Relaxed structures: C2/c ZrMo2O8(001) on Cmc21 BaMgF4(010)

1 cell of ZrMo2O8(001) on 2 of BaMgF4(010), with [1-10] along [10-1]; the film is strained by +4.6% and +0.4% in the plane and −1.6% along its normal. The learned potential PET-MAD placed the film on the substrate, for up to three pairs of terminations. DFT then relaxed up to 6 Å on each side of the interface, with the rest of the substrate held and the rest of the film rigid, and the same atoms of each slab alone.

The interface (12 Ba, 48 F, 12 Mg, 12 Mo, 48 O and 6 Zr atoms), relaxed in r2SCAN+rVV10:
138
Lattice="4.1085 5.7646 0 -4.1085 5.7646 0 0 0 53.76" pbc="T T F"
F -2.054 4.315 7.341
F 2.054 4.315 7.341
F -2.054 7.196 7.717
F 2.054 7.196 7.717
Ba -0.003 2.891 8.205
Ba -0.003 8.656 8.205
Mg -2.054 5.606 8.782
Mg 2.055 5.606 8.782
F 0 5.572 8.953
F 0 11.337 8.953
F -2.055 3.886 9.863
F 2.054 3.886 9.863
F -2.054 6.726 10.415
F 2.054 6.726 10.415
F 0.001 2.664 11.244
F 0.001 8.429 11.244
Mg -2.053 8.455 11.386
Mg 2.055 8.455 11.386
Ba 0 5.752 12.214
Ba 0 11.516 12.214
F -2.054 4.199 12.573
F 2.054 4.199 12.573
F -2.054 7.279 12.941
F 2.054 7.279 12.941
F 0 4.397 14.463
F 0 10.162 14.463
F 0 1.317 14.831
F 0 7.081 14.831
Ba -2.054 8.634 15.189
Ba 2.054 8.634 15.189
Mg 0 5.569 16.016
Mg 0 11.334 16.016
F -2.054 5.54 16.14
F 2.054 5.54 16.14
F 0 3.819 16.945
F 0 9.584 16.945
F 0 0.937 17.581
F 0 6.702 17.581
F -2.054 8.422 18.386
F 2.054 8.422 18.386
Mg 0 2.687 18.51
Mg 0 8.452 18.51
Ba -2.054 5.752 19.336
Ba 2.054 5.752 19.336
F 0 4.199 19.695
F 0 9.963 19.695
F 0 1.515 20.063
F 0 7.279 20.063
F -2.054 4.397 21.585
F 2.054 4.397 21.585
F -2.054 7.081 21.953
F 2.054 7.081 21.953
Ba 0.008 2.886 22.283
Ba -0.018 8.585 22.353
Mg -2.121 5.585 23.132
F 0.011 5.643 23.18
Mg 2.118 5.586 23.154
F -0.004 11.215 23.166
F 1.858 3.857 24.112
F -1.871 3.979 24.321
F -2.116 6.866 24.556
F 2.146 6.779 24.744
F 0.06 8.41 25.387
Mg -1.975 8.473 25.714
Mg 2.006 8.452 25.839
F -0.053 2.652 25.932
Ba -0.015 5.565 25.9
F 2.195 4.363 26.677
F -1.862 7.101 27.038
F -1.967 4.139 27.241
Ba 0.015 0.208 27.273
F 1.686 7.187 27.423
O -0.166 5.616 28.479
O -0.233 8.746 28.66
O 1.029 2.953 29.012
Mo -1.291 4.469 29.407
O 2.407 5.337 29.4
O -1.688 2.692 29.577
O -2.767 5.293 29.594
Zr 0.933 7.029 29.55
Mo 2.491 3.551 29.655
O -0.716 7.738 30.757
O -0.386 4.848 30.881
O 2.043 3.74 31.564
O 1.571 6.583 31.615
O 0.263 0.626 32.103
O -0.904 3.055 32.523
Mo 2.974 7.083 32.737
Mo -1.131 7.988 32.664
Zr 0.53 4.643 32.773
O -0.901 6.26 33.006
O 0.273 8.695 33.244
O 1.584 2.832 33.766
O 2.054 5.645 33.9
O -0.656 1.593 34.651
O -0.178 4.402 34.775
O -2.965 4.488 35.222
O -1.722 6.868 35.599
Zr 0.826 2.599 35.823
Mo 2.538 5.903 35.796
Mo -1.547 5.113 35.857
O 2.369 4.158 36.065
O 1.133 6.598 36.4
O -0.179 0.84 36.869
O -0.643 3.646 37
O -2.041 5.362 37.755
O 1.59 2.396 37.881
O 0.276 8.166 38.366
O 3.15 4.839 38.684
Mo -1.147 3.888 38.896
Zr -3.521 6.402 38.925
Mo -1.131 8.862 38.961
O -0.978 2.133 39.15
O 0.268 4.5 39.546
O -2.524 4.597 39.972
O -2.054 7.41 40.107
O -0.656 9.123 40.857
O -0.178 0.402 40.981
O 1.116 6.149 41.447
O -1.794 2.803 41.749
Mo 2.527 6.831 42.047
Mo -1.592 7.677 42.021
Zr 0.814 10.151 41.995
O -1.776 5.935 42.309
O 1.104 2.595 42.618
O -0.224 8.262 43.144
O 3.439 5.335 43.215
O 2.093 7.117 43.93
O -2.509 4.088 43.955
O 0.185 4.033 44.844
Zr 0.664 8.067 45.124
Mo -1.298 4.746 45.196
Mo 3.061 5.617 45.185
O -0.828 6.522 45.388
O -0.79 9.626 45.566
O -3.685 6.293 45.66
O 1.797 6.425 46.188
O -2.096 3.666 46.389

The strained slab of C2/c ZrMo2O8(001) alone (12 Mo, 48 O and 6 Zr atoms), relaxed in r2SCAN+rVV10:
66
Lattice="4.1085 5.7646 0 -4.1085 5.7646 0 0 0 32" pbc="T T F"
O -0.654 5.253 6.992
O -0.429 8.289 7.205
O 0.958 2.65 7.811
O 2.156 5.085 7.843
O 2.207 8.18 8.008
Mo -1.417 4.188 8.203
Mo -1.667 9.099 8.246
Zr 0.733 6.661 8.251
O -2.916 4.87 8.555
O -0.222 4.89 9.437
O -0.714 7.625 9.449
O 2.1 3.675 10.187
O 1.619 6.489 10.233
O 0.294 0.598 10.784
O -0.912 3.03 11.056
Mo -1.119 7.935 11.329
Zr 0.568 4.6 11.38
Mo 2.986 7.055 11.361
O -0.894 6.199 11.642
O 0.303 8.616 11.905
O 1.576 2.815 12.389
O 2.046 5.628 12.524
O -0.665 1.576 13.274
O -0.186 4.385 13.399
O -2.974 4.471 13.846
O -1.73 6.85 14.223
Zr 0.818 2.581 14.447
Mo 2.53 5.886 14.42
Mo -1.556 5.096 14.48
O 2.361 4.141 14.689
O 1.124 6.581 15.024
O -0.188 0.822 15.493
O -0.652 3.629 15.623
O -2.05 5.345 16.378
O 1.582 2.379 16.505
O 0.268 8.149 16.989
O 3.141 4.822 17.308
Mo -1.155 3.871 17.52
Zr -3.529 6.385 17.549
Mo -1.139 8.844 17.585
O -0.987 2.116 17.773
O 0.259 4.483 18.17
O -2.533 4.58 18.596
O -2.063 7.393 18.73
O -0.665 9.106 19.481
O -0.186 0.385 19.605
O 1.108 6.132 20.07
O -1.803 2.786 20.372
Mo -1.601 7.66 20.645
Zr 0.805 10.134 20.619
Mo 2.518 6.814 20.67
O -1.784 5.918 20.933
O 1.096 2.578 21.242
O 3.43 5.318 21.838
O -0.233 8.245 21.767
O -2.518 4.071 22.578
O 2.085 7.099 22.554
O 0.176 4.016 23.467
Zr 0.656 8.05 23.747
Mo -1.307 4.729 23.819
Mo 3.052 5.599 23.808
O -0.836 6.505 24.012
O -0.798 9.609 24.189
O -3.693 6.276 24.284
O 1.789 6.408 24.811
O -2.104 3.649 25.012
